Relaxed crystal structures

BiRhO3 (Pnma), relaxed in r2SCAN+rVV10:
{"group": "Pnma", "cell": {"a": 5.843, "b": 7.733, "c": 5.333}, "sites": [["Bi", "4c", 0.0639, 0.25, 0.4832], ["Rh", "4a", 0, 0, 0], ["O", "4c", 0.4594, 0.25, 0.6183], ["O", "8d", 0.1864, 0.5422, 0.6715]]}

LuRhO3 (Pnma), relaxed in r2SCAN+rVV10:
{"group": "Pnma", "cell": {"a": 5.688, "b": 7.472, "c": 5.149}, "sites": [["Lu", "4c", 0.0858, 0.25, 0.4682], ["Rh", "4a", 0, 0, 0], ["O", "4c", 0.4422, 0.25, 0.6425], ["O", "8d", 0.1876, 0.5646, 0.6736]]}

LiRhO2 (Fd-3m), relaxed in r2SCAN+rVV10:
{"group": "Fd-3m", "origin": 2, "cell": {"a": 8.445}, "sites": [["Li", "16c", 0, 0, 0], ["Rh", "16d", 0.5, 0.5, 0.5], ["O", "32e", 0.2565, 0.2565, 0.2565]]}

Al3RhO6 (P-1), no spin, relaxed in r2SCAN+rVV10:
{"group": "P-1", "cell": {"a": 4.867, "b": 5.23, "c": 7.117, "alpha": 84.1, "beta": 89.91, "gamma": 89.91}, "sites": [["Rh", "2i", -0.0017, 0.6959, 0.3427], ["Al", "2i", 0.5011, 0.1987, 0.8522], ["Al", "2i", -0.0074, 0.2911, 0.1462], ["Al", "2i", 0.5058, 0.7984, 0.6493], ["O", "2i", 0.3191, 0.4993, 0.2424], ["O", "2i", 0.8381, 0.3351, 0.3907], ["O", "2i", 0.8371, 0.6486, 0.0878], ["O", "2i", 0.7961, 0.9809, 0.7578], ["O", "2i", 0.3426, 0.8521, 0.9073], ["O", "2i", 0.3697, 0.1485, 0.5978]]}

Al3RhO6 (R-3), no spin, relaxed in r2SCAN+rVV10:
{"group": "R-3", "cell": {"a": 4.856, "c": 26.422}, "sites": [["Rh", "6c", 0, 0, 0.0768], ["Al", "6c", 0, 0, 0.1758], ["Al", "6c", 0, 0, 0.324], ["Al", "6c", 0, 0, 0.4242], ["O", "18f", 0.6788, 0.9956, 0.127], ["O", "18f", 0.2852, 0.9791, 0.3743]]}

Al3RhO6 (P-1), no spin, relaxed in r2SCAN+rVV10:
{"group": "P-1", "cell": {"a": 5.218, "b": 5.206, "c": 8.418, "alpha": 105.23, "beta": 105.27, "gamma": 55.59}, "sites": [["Rh", "2i", 0.5146, 0.5236, 0.1775], ["Al", "2i", 0.0331, 0.0213, 0.6726], ["Al", "2i", 0.223, 0.2196, 0.0753], ["Al", "2i", 0.7227, 0.7241, 0.5721], ["O", "2i", 0.2002, 0.5379, 0.2825], ["O", "2i", 0.6815, 0.0534, 0.1266], ["O", "2i", 0.2056, 0.5284, 0.9725], ["O", "2i", 0.7458, -0.0003, 0.7743], ["O", "2i", 0.17, 0.5765, 0.6119], ["O", "2i", 0.7161, 0.0327, 0.4712]]}

Sc3RhO6 (R3), relaxed in r2SCAN+rVV10:
{"group": "R3", "cell": {"a": 5.258, "c": 14.19}, "sites": [["Rh", "3a", 0, 0, 0.349], ["Sc", "3a", 0, 0, 0.146], ["Sc", "3a", 0, 0, 0.6536], ["Sc", "3a", 0, 0, 0.8606], ["O", "9b", 0.3021, 0.0059, 0.257], ["O", "9b", 0.7021, 0.0103, 0.7564]]}

Sc3RhO6 (R-3), relaxed in r2SCAN+rVV10:
{"group": "R-3", "cell": {"a": 8.813, "c": 10.288}, "sites": [["Rh", "3a", 0, 0, 0], ["Rh", "3b", 0, 0, 0.5], ["Sc", "18f", 0.043, 0.2666, 0.2049], ["O", "18f", 0.0221, 0.2132, 0.4007], ["O", "18f", 0.1873, 0.1594, 0.1276]]}

Lu3RhO6 (R-3), relaxed in r2SCAN+rVV10:
{"group": "R-3", "cell": {"a": 9.217, "c": 10.514}, "sites": [["Rh", "3a", 0, 0, 0], ["Rh", "3b", 0, 0, 0.5], ["Lu", "18f", 0.0433, 0.2665, 0.2017], ["O", "18f", 0.0261, 0.2091, 0.4023], ["O", "18f", 0.1875, 0.1586, 0.1199]]}

Lu3RhO6 (P21/c), relaxed in r2SCAN+rVV10:
{"group": "P2_1/n", "cell": {"a": 5.366, "b": 5.707, "c": 7.78, "beta": 87.99}, "sites": [["Rh", "2c", 0, 0.5, 0], ["Lu", "2b", 0.5, 0, 0], ["Lu", "4e", 0.974, 0.0703, 0.2468], ["O", "4e", 0.1478, 0.4318, 0.2382], ["O", "4e", 0.6914, 0.3129, 0.0735], ["O", "4e", 0.1742, 0.1931, 0.9306]]}

Lu3RhO6 (R3), relaxed in r2SCAN+rVV10:
{"group": "R3", "cell": {"a": 5.488, "c": 14.547}, "sites": [["Rh", "3a", 0, 0, 0.349], ["Lu", "3a", 0, 0, 0.1415], ["Lu", "3a", 0, 0, 0.6493], ["Lu", "3a", 0, 0, 0.8618], ["O", "9b", 0.2945, 0.0133, 0.2591], ["O", "9b", 0.7098, 0.0258, 0.7559]]}
